Relaxed structures from a DFT study of interstitial H in a stack of amorphous Al2O3 between Mo(110) electrodes

They can include metastable forms and reference structures, such as a clean host or a free molecule. Learned potentials proposed many of the starting structures, and made any amorphous part.

A periodic cell (Al66HMo80O99), relaxed in r2SCAN:
246
Lattice="10.3305 0 0 -0.961 10.8722 0 0.2817 -0.5914 27.2371" pbc="T T T"
Mo 1.258 0.727 0.027
Mo 8.738 4.187 0.027
Mo 3.191 8.199 0.009
Mo 5.464 10.553 0.047
Mo 8.938 1.415 0.061
Mo 3.638 2.811 0.074
Mo 6.102 4.957 0.096
Mo 0.82 6.143 0.053
Mo 8.544 6.852 0.059
Mo 7.023 8.635 2.129
Mo 1.766 9.963 2.148
Mo 7.774 0.489 2.191
Mo 5.101 1.172 2.187
Mo 2.483 1.812 2.16
Mo -0.137 2.499 2.197
Mo 7.521 3.166 2.206
Mo 4.881 3.881 2.171
Mo 2.257 4.525 2.184
Mo -0.355 5.166 2.189
Mo 7.296 5.931 2.208
Mo 4.626 6.589 2.202
Mo 1.994 7.222 2.179
Mo -0.635 7.916 2.2
Mo 4.376 9.322 2.155
Mo -0.864 10.639 2.2
Mo 3.919 0.127 4.399
Mo 1.296 0.768 4.426
Mo 8.966 1.466 4.431
Mo 6.324 2.163 4.407
Mo 3.678 2.831 4.418
Mo 1.049 3.482 4.392
Mo 8.731 4.192 4.421
Mo 6.085 4.871 4.424
Mo 3.445 5.54 4.411
Mo 0.809 6.222 4.406
Mo 8.48 6.919 4.38
Mo 5.829 7.61 4.411
Mo 3.197 8.283 4.414
Mo 0.576 8.935 4.421
Mo 8.239 9.634 4.427
Mo 5.603 10.315 4.401
Mo 5.151 1.116 6.634
Mo -0.13 2.494 6.639
Mo 2.264 4.552 6.635
Mo -0.369 5.185 6.58
Mo 7.259 5.88 6.611
Mo 4.655 6.615 6.618
Mo -0.631 7.93 6.632
Mo 7.027 8.641 6.628
Mo 4.385 9.296 6.645
Mo -0.874 10.651 6.634
Mo 7.782 0.473 6.666
Mo 2.493 1.818 6.675
Mo 7.567 3.189 6.663
Mo 4.904 3.841 6.688
Mo 1.996 7.241 6.652
Mo 1.766 9.945 6.671
Mo 8.492 6.884 8.664
Mo 5.779 7.571 8.749
Mo 3.903 0.096 8.824
Mo 9.16 1.45 8.802
Mo 3.737 2.765 8.82
Mo 8.776 4.19 8.819
Mo 3.374 5.452 8.751
Mo 0.514 8.985 8.795
Mo 1.364 0.708 8.906
Mo 6.285 2.106 8.927
Mo 0.978 3.617 8.872
Mo 5.987 4.939 8.882
Mo 0.744 6.256 8.895
Mo 3.171 8.122 8.854
Mo 5.648 10.394 8.917
Mo 8.249 9.614 8.968
O 7.187 3.711 9.988
H 9.327 6.173 10.101
O 2.716 4.033 10.232
O 9.805 3.056 10.273
O 1.337 7.726 10.411
O 4.387 7.753 10.739
O 3.977 -0.215 11.026
O 1.181 1.022 11.025
Al 7.817 0.542 11.06
Al 4.984 1.402 11.146
Al 8.312 7.745 11.051
Al 9.473 10.447 11.145
O 5.524 4.97 11.211
Al 4.433 9.514 11.158
Al 5.343 6.605 11.648
Al 6.937 3.989 11.749
O 3.467 1.985 11.906
O 7.987 2.207 11.906
Al 2.607 3.474 11.898
Al 2.541 0.37 11.989
O 6.96 7.239 12.066
Al 0.813 8.04 12.094
Al 9.582 3.216 12.175
O 8.541 4.727 12.16
O 0.488 9.749 12.181
O 9.069 -0.111 12.304
O 9.529 7.339 12.402
O 0.968 3.672 12.545
O 5.886 1.042 12.737
O 4.044 9.425 12.937
O 6.293 3.517 13.381
O 3.266 4.172 13.406
Al 8.977 5.904 13.38
O 4.893 6.913 13.36
O 1.855 7.61 13.522
Al 7.401 2.091 13.627
O 3.005 0.241 13.751
Al 4.811 0.172 13.828
Al 6.6 7.39 13.823
Al 3.601 8.013 13.839
O 9.046 2.894 14.001
Al 7.918 10.359 14.001
Al 1.586 4.339 14.199
Al 4.776 3.732 14.28
O 0.135 5.592 14.273
O 6.998 8.953 14.271
O 7.626 6.129 14.534
O 7.753 0.708 14.713
O 10.439 -0.292 14.908
Al 1.165 6.823 15.049
Al 1.896 -0.115 15.079
O 4.594 2.223 15.164
O 1.027 3.131 15.296
O 5.181 5.107 15.351
O 2.387 5.599 15.369
O 4.391 10.441 15.352
O 3.804 7.873 15.592
Al 9.565 3.276 15.693
O 1.667 9.346 15.872
Al 3.925 6.139 16.035
Al 6.93 -0.091 16.135
Al 6.826 5.35 16.146
O 7.901 3.841 16.247
O 2.072 1.146 16.287
Al 9.876 -0.028 16.607
Al 3.746 1.637 16.57
Al 3.519 9.461 16.637
O 0.442 7.092 16.661
O 7.463 9.9 16.706
O 9.757 1.746 16.891
O 6.721 6.893 17.041
Al 1.374 2.712 17.094
O 0.204 4.16 17.25
O 6.793 1.248 17.304
Al 0.847 8.674 17.386
O 4.248 0.284 17.549
Al 6.982 2.972 17.636
Al 6.721 8.523 17.636
O 5.2 9.535 17.55
O -0.278 10.023 17.597
O 3.146 2.91 17.698
O 6.005 4.406 17.699
O 4.02 6.205 17.737
Al 0.394 5.741 17.906
O 2.606 8.676 18.087
Al 5.712 0.327 18.638
Al 9.52 1.933 18.683
O 8.272 3.159 18.915
Al 5.299 5.546 18.863
O 1.728 6.199 18.992
Al 3.247 7.199 18.994
O 0.848 2.345 19.08
O 9.371 0.278 19.199
O 9.52 5.954 19.166
O 0.353 8.436 19.19
O 5.545 2.16 19.263
Al 3.967 2.957 19.272
O 7.343 8.566 19.314
Al -0.56 9.951 19.447
Al 2.194 9.657 19.641
Al 8.379 4.767 19.69
O 3.968 4.617 19.85
O 4.94 7.176 19.75
O 3.749 10.303 19.943
O 1.877 -0.06 20.041
O 6.922 0.29 20.051
O 6.709 5.284 20.071
Al 0.8 7.038 20.307
Al 7.393 10.14 20.375
Al 1.57 1.617 20.519
Al 6.442 7.624 20.633
O 2.352 8.165 20.59
O 3.236 2.133 20.694
Al 6.504 1.879 20.89
O 9.032 9.836 21.156
O 9.109 4.587 21.347
Al 3.222 5.037 21.422
Al 4.732 10.086 21.394
O 8.105 2.037 21.5
O 6.278 9.181 21.469
O 5.637 3.305 21.63
O -0.357 7.465 21.625
O 1.908 6.141 21.675
Al 6.17 4.992 21.923
O 0.566 2.045 21.968
O 7.278 6.628 21.976
Al 9.341 2.989 22.117
O 4.604 5.864 22.145
O 5.403 0.86 22.161
Al 8.987 6.156 22.155
Al 4.192 2.434 22.256
Al 2.633 7.726 22.364
O 3.896 8.969 22.503
O 2.933 3.745 22.584
Al -0.464 9.073 22.585
O 1.371 -0.28 23.433
O 1.217 8.31 23.493
O 8.391 8.878 23.647
Al 0.672 1.321 23.663
O 9.259 3.495 23.802
O 6.159 4.733 23.773
O 8.926 6.151 23.899
O 4.375 2.18 24.027
Al 4.774 5.987 23.959
O 5.843 7.418 24.027
O 5.749 10.238 23.991
Al 5.487 0.717 24.076
O 9.287 0.95 24.062
O 3.316 7.143 24.075
Al 7.59 7.322 24.146
Al 4.607 8.786 24.201
Al 7.481 10.282 24.247
Al 2.37 3.94 24.279
O 1.161 5.298 24.45
O 6.716 1.969 24.716
O 1.473 2.486 24.72
Al 1.505 9.818 24.712
O 3.307 10.252 24.698
Al 5.471 3.426 24.861
O 3.898 4.668 24.913
Al 9.74 4.877 24.908
Al 1.663 7.021 24.879
Al 8.459 2.358 24.973
O 7.749 7.432 25.949
O 4.925 8.47 26.03
O 7.513 10.151 26.004
Mo 4.153 -0.368 27.09
Mo 1.281 2.805 27.057
Mo 3.755 4.987 27.121
Mo 0.869 8.381 27.144
Mo 6.564 1.699 27.166
Mo 6.092 7.038 27.202
Mo 8.599 8.942 27.227

A periodic cell (Al66HMo80O99), relaxed in r2SCAN:
246
Lattice="10.3305 0 0 -0.961 10.8722 0 0.2817 -0.5914 27.2371" pbc="T T T"
Mo 1.252 0.724 0.025
Mo 8.734 4.187 0.028
Mo 3.186 8.193 0.005
Mo 5.461 10.552 0.049
Mo 8.933 1.414 0.062
Mo 3.633 2.806 0.07
Mo 6.096 4.955 0.096
Mo 0.816 6.143 0.054
Mo 8.541 6.85 0.058
Mo 7.019 8.636 2.127
Mo 1.758 9.957 2.148
Mo 7.769 0.489 2.193
Mo 5.094 1.168 2.184
Mo 2.478 1.813 2.159
Mo -0.142 2.498 2.196
Mo 7.514 3.164 2.206
Mo 4.877 3.881 2.171
Mo 2.253 4.525 2.18
Mo -0.361 5.164 2.189
Mo 7.291 5.933 2.207
Mo 4.622 6.591 2.2
Mo 1.989 7.222 2.178
Mo -0.641 7.915 2.2
Mo 4.369 9.323 2.153
Mo -0.867 10.639 2.2
Mo 3.914 0.129 4.397
Mo 1.29 0.765 4.427
Mo 8.962 1.465 4.43
Mo 6.319 2.163 4.408
Mo 3.671 2.83 4.415
Mo 1.044 3.481 4.391
Mo 8.726 4.19 4.422
Mo 6.075 4.872 4.418
Mo 3.437 5.54 4.409
Mo 0.802 6.22 4.4
Mo 8.475 6.919 4.378
Mo 5.823 7.609 4.415
Mo 3.19 8.284 4.413
Mo 0.571 8.937 4.418
Mo 8.234 9.632 4.431
Mo 5.599 10.312 4.402
Mo 5.144 1.112 6.633
Mo -0.142 2.492 6.639
Mo 2.253 4.553 6.636
Mo -0.375 5.181 6.578
Mo 7.258 5.87 6.613
Mo 4.647 6.616 6.613
Mo -0.626 7.923 6.634
Mo 7.026 8.639 6.636
Mo 4.376 9.301 6.64
Mo -0.879 10.653 6.636
Mo 7.772 0.466 6.667
Mo 2.49 1.822 6.674
Mo 7.559 3.187 6.652
Mo 4.899 3.842 6.681
Mo 1.99 7.24 6.656
Mo 1.756 9.945 6.671
Mo 3.369 5.462 8.737
Mo 8.531 6.84 8.667
Mo 5.747 7.586 8.732
Mo 3.899 0.097 8.817
Mo 9.148 1.451 8.802
Mo 3.731 2.771 8.813
Mo 8.808 4.203 8.845
Mo 0.508 8.978 8.791
Mo 1.36 0.72 8.907
Mo 6.286 2.112 8.926
Mo 0.98 3.6 8.871
Mo 5.964 4.889 8.873
Mo 0.693 6.27 8.937
Mo 3.185 8.138 8.865
Mo 5.647 10.381 8.924
Mo 8.248 9.621 8.961
H 6.968 6.436 9.693
O 7.202 3.708 9.993
O 2.698 4.055 10.225
O 9.815 3.044 10.283
O 1.324 7.689 10.414
O 4.349 7.757 10.773
O 3.982 -0.22 11.022
O 1.183 1.018 11.023
Al 7.812 0.546 11.064
Al 4.985 1.402 11.137
Al 8.322 7.773 11.058
Al 9.473 10.447 11.142
O 5.514 4.957 11.237
Al 4.443 9.518 11.184
Al 5.322 6.6 11.657
Al 6.937 3.986 11.753
O 3.467 1.987 11.894
O 7.99 2.211 11.911
Al 2.611 3.48 11.891
Al 2.545 0.366 11.983
O 6.944 7.257 12.048
O 8.545 4.732 12.149
Al 0.813 8.031 12.096
Al 9.588 3.219 12.175
O 0.494 9.74 12.168
O 9.075 -0.099 12.305
O 9.525 7.338 12.405
O 0.974 3.676 12.544
O 5.886 1.052 12.733
O 4.046 9.448 12.957
O 6.306 3.52 13.395
O 3.272 4.17 13.403
Al 8.98 5.9 13.378
O 4.894 6.923 13.372
O 1.858 7.613 13.524
Al 7.412 2.097 13.631
O 2.997 0.25 13.747
Al 4.806 0.211 13.846
Al 6.606 7.399 13.811
Al 3.603 8.03 13.847
O 9.054 2.903 14.002
Al 7.924 10.367 14
Al 1.593 4.339 14.197
Al 4.78 3.727 14.275
O 0.138 5.592 14.273
O 7.013 8.956 14.265
O 7.623 6.131 14.523
O 7.757 0.713 14.715
O 10.442 -0.286 14.909
Al 1.168 6.823 15.048
Al 1.898 -0.11 15.079
O 4.592 2.197 15.139
O 1.036 3.133 15.296
O 5.18 5.097 15.355
O 2.391 5.6 15.366
O 4.394 10.447 15.358
O 3.804 7.876 15.599
Al 9.574 3.282 15.694
O 1.672 9.353 15.874
Al 3.929 6.14 16.034
Al 6.933 -0.086 16.138
Al 6.829 5.354 16.14
O 7.909 3.848 16.246
O 2.077 1.148 16.29
Al 9.879 -0.024 16.608
Al 3.752 1.635 16.568
Al 3.523 9.464 16.64
O 0.448 7.095 16.66
O 7.465 9.904 16.706
O 9.76 1.75 16.891
O 6.725 6.898 17.033
Al 1.382 2.716 17.094
O 0.211 4.163 17.248
O 6.794 1.256 17.304
Al 0.851 8.678 17.385
O 4.251 0.287 17.554
Al 6.994 2.979 17.634
Al 6.724 8.525 17.635
O 5.204 9.539 17.554
O -0.276 10.025 17.597
O 3.158 2.915 17.692
O 6.013 4.41 17.701
O 4.025 6.205 17.737
Al 0.399 5.744 17.905
O 2.61 8.679 18.089
Al 5.715 0.33 18.642
Al 9.527 1.936 18.683
O 8.281 3.164 18.915
Al 5.302 5.546 18.865
O 1.733 6.201 18.991
Al 3.251 7.201 18.994
O 0.857 2.347 19.076
O 9.376 0.281 19.2
O 9.525 5.956 19.167
O 0.356 8.437 19.189
O 5.549 2.16 19.268
Al 3.971 2.957 19.272
O 7.346 8.566 19.313
Al -0.557 9.952 19.447
Al 2.198 9.658 19.643
Al 8.384 4.77 19.693
O 4.944 7.177 19.75
O 3.97 4.618 19.85
O 3.754 10.303 19.945
O 1.881 -0.059 20.042
O 6.927 0.292 20.054
O 6.713 5.287 20.074
Al 0.802 7.039 20.306
Al 7.396 10.141 20.375
Al 1.573 1.619 20.52
Al 6.446 7.624 20.633
O 2.354 8.166 20.59
O 3.239 2.134 20.694
Al 6.505 1.88 20.894
O 9.035 9.837 21.156
O 9.115 4.589 21.348
Al 3.223 5.038 21.422
Al 4.735 10.086 21.397
O 8.107 2.042 21.5
O 6.28 9.181 21.469
O 5.638 3.307 21.633
O -0.355 7.467 21.624
O 1.909 6.142 21.674
Al 6.172 4.994 21.926
O 0.567 2.045 21.967
O 7.281 6.63 21.98
Al 9.343 2.991 22.119
O 4.605 5.865 22.146
O 5.405 0.862 22.163
Al 8.991 6.157 22.158
Al 4.193 2.436 22.258
Al 2.633 7.726 22.365
O 3.897 8.97 22.504
O 2.933 3.746 22.583
Al -0.463 9.073 22.586
O 1.371 -0.281 23.433
O 1.216 8.31 23.492
O 8.391 8.878 23.646
Al 0.672 1.319 23.663
O 9.258 3.496 23.804
O 6.16 4.735 23.775
O 8.929 6.152 23.901
O 4.375 2.181 24.028
Al 4.773 5.987 23.961
O 5.842 7.42 24.028
O 5.748 10.238 23.991
Al 5.487 0.718 24.078
O 9.286 0.949 24.059
O 3.315 7.143 24.075
Al 7.589 7.321 24.144
Al 4.606 8.786 24.202
Al 7.48 10.281 24.247
Al 2.369 3.94 24.279
O 1.16 5.298 24.447
O 6.717 1.969 24.714
O 1.472 2.486 24.717
Al 1.503 9.816 24.714
O 3.305 10.253 24.698
Al 5.473 3.426 24.863
O 3.897 4.668 24.913
Al 9.741 4.876 24.911
Al 1.661 7.02 24.88
Al 8.46 2.356 24.974
O 7.744 7.43 25.947
O 4.92 8.471 26.03
O 7.51 10.15 26.004
Mo 4.149 -0.367 27.089
Mo 1.275 2.803 27.055
Mo 3.75 4.988 27.121
Mo 0.862 8.382 27.142
Mo 6.56 1.7 27.165
Mo 6.088 7.039 27.202
Mo 8.594 8.938 27.226

A periodic cell (Al66HMo80O99), relaxed in r2SCAN:
246
Lattice="10.3305 0 0 -0.961 10.8722 0 0.2817 -0.5914 27.2371" pbc="T T T"
Mo 1.259 0.717 0.025
Mo 8.739 4.181 0.026
Mo 0.823 6.136 0.049
Mo 3.192 8.184 0.005
Mo 5.47 10.549 0.048
Mo 8.943 1.408 0.059
Mo 3.642 2.798 0.069
Mo 6.104 4.95 0.096
Mo 8.549 6.845 0.057
Mo 7.028 8.63 2.127
Mo 1.77 9.953 2.146
Mo 7.779 0.483 2.194
Mo 5.105 1.164 2.186
Mo 2.488 1.804 2.158
Mo -0.132 2.492 2.193
Mo 7.526 3.156 2.204
Mo 4.886 3.873 2.171
Mo 2.264 4.519 2.177
Mo -0.35 5.158 2.185
Mo 7.301 5.926 2.205
Mo 4.631 6.584 2.2
Mo 2 7.214 2.173
Mo -0.631 7.908 2.197
Mo 4.378 9.317 2.152
Mo -0.859 10.633 2.201
Mo 3.927 0.121 4.401
Mo 1.301 0.76 4.425
Mo 8.97 1.458 4.434
Mo 6.33 2.156 4.411
Mo 3.683 2.823 4.419
Mo 1.055 3.47 4.388
Mo 8.738 4.18 4.418
Mo 6.09 4.863 4.419
Mo 3.451 5.531 4.405
Mo 0.813 6.212 4.395
Mo 8.487 6.909 4.375
Mo 5.834 7.602 4.408
Mo 3.203 8.278 4.411
Mo 0.583 8.93 4.416
Mo 8.247 9.625 4.429
Mo 5.609 10.307 4.403
Mo 5.153 1.107 6.639
Mo -0.132 2.486 6.641
Mo 2.263 4.548 6.636
Mo -0.361 5.166 6.566
Mo 7.272 5.863 6.608
Mo 4.663 6.601 6.608
Mo 2.006 7.232 6.648
Mo -0.606 7.914 6.625
Mo 7.037 8.632 6.622
Mo 4.392 9.287 6.647
Mo -0.863 10.642 6.638
Mo 7.785 0.459 6.671
Mo 2.497 1.816 6.673
Mo 7.567 3.178 6.657
Mo 4.909 3.836 6.686
Mo 1.769 9.941 6.669
Mo 8.558 6.821 8.625
Mo 3.386 5.459 8.734
Mo 5.79 7.54 8.735
Mo 3.901 0.091 8.818
Mo 9.157 1.454 8.796
Mo 3.727 2.771 8.818
Mo 3.201 8.139 8.844
Mo 0.532 8.97 8.794
Mo 1.352 0.708 8.911
Mo 6.273 2.116 8.934
Mo 0.977 3.598 8.865
Mo 8.797 4.216 8.85
Mo 5.992 4.918 8.879
Mo 0.704 6.27 8.941
Mo 5.629 10.384 8.942
Mo 8.267 9.577 8.957
H 6.635 9.084 9.863
O 7.203 3.713 9.997
O 2.703 4.061 10.226
O 9.811 3.059 10.29
O 1.323 7.682 10.43
O 4.36 7.76 10.75
O 3.938 -0.196 11.033
O 1.145 1.006 11.028
Al 8.349 7.663 11.028
Al 7.793 0.611 11.061
Al 4.951 1.422 11.149
Al 9.45 10.422 11.142
O 5.525 4.98 11.214
Al 4.37 9.524 11.158
Al 5.338 6.619 11.643
Al 6.933 4.001 11.753
O 3.43 2 11.909
O 7.981 2.235 11.927
Al 2.602 3.505 11.895
Al 2.508 0.381 11.998
O 6.953 7.275 12.046
Al 0.808 8.03 12.105
Al 9.584 3.236 12.178
O 8.537 4.744 12.161
O 0.468 9.738 12.186
O 9.025 -0.116 12.278
O 9.533 7.313 12.406
O 0.966 3.696 12.552
O 5.865 1.065 12.735
O 4.023 9.442 12.94
O 6.29 3.537 13.393
O 3.265 4.192 13.407
Al 8.979 5.896 13.401
O 4.898 6.929 13.357
O 1.854 7.609 13.529
Al 7.399 2.12 13.646
Al 4.793 0.193 13.83
O 2.985 0.252 13.754
Al 6.605 7.408 13.807
Al 3.6 8.022 13.841
O 9.046 2.918 14.01
Al 7.902 10.373 13.987
Al 1.588 4.346 14.209
Al 4.769 3.745 14.283
O 0.133 5.594 14.297
O 6.987 8.968 14.278
O 7.618 6.143 14.532
O 7.745 0.722 14.71
O 10.425 -0.278 14.899
Al 1.883 -0.11 15.082
Al 1.166 6.831 15.06
O 4.58 2.229 15.158
O 1.031 3.135 15.302
O 4.381 10.452 15.35
O 5.176 5.117 15.356
O 2.385 5.605 15.381
O 3.799 7.882 15.593
Al 9.567 3.293 15.704
O 1.657 9.349 15.871
Al 3.923 6.15 16.041
Al 6.922 -0.085 16.131
Al 6.82 5.361 16.148
O 7.896 3.852 16.25
O 2.064 1.146 16.294
Al 9.866 -0.019 16.602
Al 3.739 1.642 16.569
Al 3.513 9.469 16.637
O 0.436 7.098 16.667
O 7.453 9.911 16.708
O 9.751 1.753 16.892
O 6.719 6.9 17.048
Al 1.37 2.716 17.1
O 6.785 1.257 17.298
O 0.198 4.167 17.25
Al 0.84 8.68 17.388
O 4.242 0.291 17.549
O 5.193 9.542 17.548
Al 6.975 2.979 17.639
Al 6.716 8.532 17.637
O -0.291 10.026 17.593
O 3.144 2.917 17.698
O 5.997 4.413 17.701
O 4.02 6.218 17.742
Al 0.392 5.747 17.908
O 2.601 8.683 18.087
Al 5.707 0.332 18.636
Al 9.515 1.94 18.684
O 8.268 3.166 18.915
Al 5.298 5.555 18.866
O 1.727 6.205 18.991
Al 3.244 7.209 18.999
O 0.846 2.352 19.076
O 9.369 0.286 19.203
O 9.521 5.958 19.172
O 0.349 8.443 19.19
O 5.545 2.167 19.26
Al 3.967 2.964 19.271
O 7.34 8.575 19.315
Al -0.566 9.957 19.445
Al 2.189 9.662 19.64
Al 8.377 4.772 19.691
O 3.966 4.623 19.85
O 4.938 7.184 19.756
O 3.745 10.308 19.942
O 1.872 -0.053 20.035
O 6.918 0.294 20.047
O 6.707 5.289 20.071
Al 0.795 7.042 20.305
Al 7.39 10.149 20.378
Al 1.568 1.624 20.516
Al 6.442 7.632 20.636
O 2.349 8.17 20.588
O 3.236 2.137 20.69
Al 6.502 1.881 20.889
O 9.03 9.84 21.156
O 9.104 4.587 21.348
Al 3.22 5.04 21.422
Al 4.728 10.089 21.393
O 8.104 2.035 21.496
O 6.276 9.19 21.472
O 5.636 3.308 21.629
O -0.359 7.468 21.624
O 1.907 6.145 21.674
Al 6.169 4.996 21.922
O 0.564 2.046 21.965
O 7.277 6.633 21.976
Al 9.338 2.989 22.117
O 4.602 5.866 22.146
O 5.401 0.863 22.16
Al 8.986 6.158 22.154
Al 4.191 2.437 22.255
Al 2.631 7.728 22.363
O 3.895 8.971 22.502
O 2.931 3.747 22.582
Al -0.466 9.074 22.584
O 1.37 -0.28 23.43
O 1.215 8.31 23.491
O 8.39 8.877 23.645
Al 0.671 1.32 23.66
O 9.258 3.493 23.802
O 6.159 4.735 23.771
O 8.926 6.149 23.897
O 4.375 2.182 24.026
Al 4.773 5.988 23.96
O 5.842 7.42 24.028
O 5.748 10.239 23.993
Al 5.487 0.718 24.076
O 9.286 0.947 24.057
O 3.315 7.144 24.074
Al 7.589 7.32 24.145
Al 4.606 8.787 24.201
Al 7.479 10.28 24.245
Al 2.369 3.938 24.279
O 1.161 5.297 24.449
O 6.717 1.97 24.711
O 1.473 2.484 24.715
Al 1.504 9.817 24.71
O 3.306 10.253 24.696
Al 5.474 3.426 24.86
O 3.897 4.667 24.91
Al 9.739 4.875 24.907
Al 1.661 7.02 24.877
Al 8.46 2.354 24.972
O 7.75 7.425 25.948
O 4.922 8.471 26.031
O 7.516 10.145 26.002
Mo 4.16 -0.375 27.088
Mo 1.285 2.794 27.056
Mo 3.76 4.981 27.117
Mo 0.87 8.376 27.142
Mo 6.568 1.693 27.167
Mo 6.093 7.035 27.201
Mo 8.601 8.934 27.225
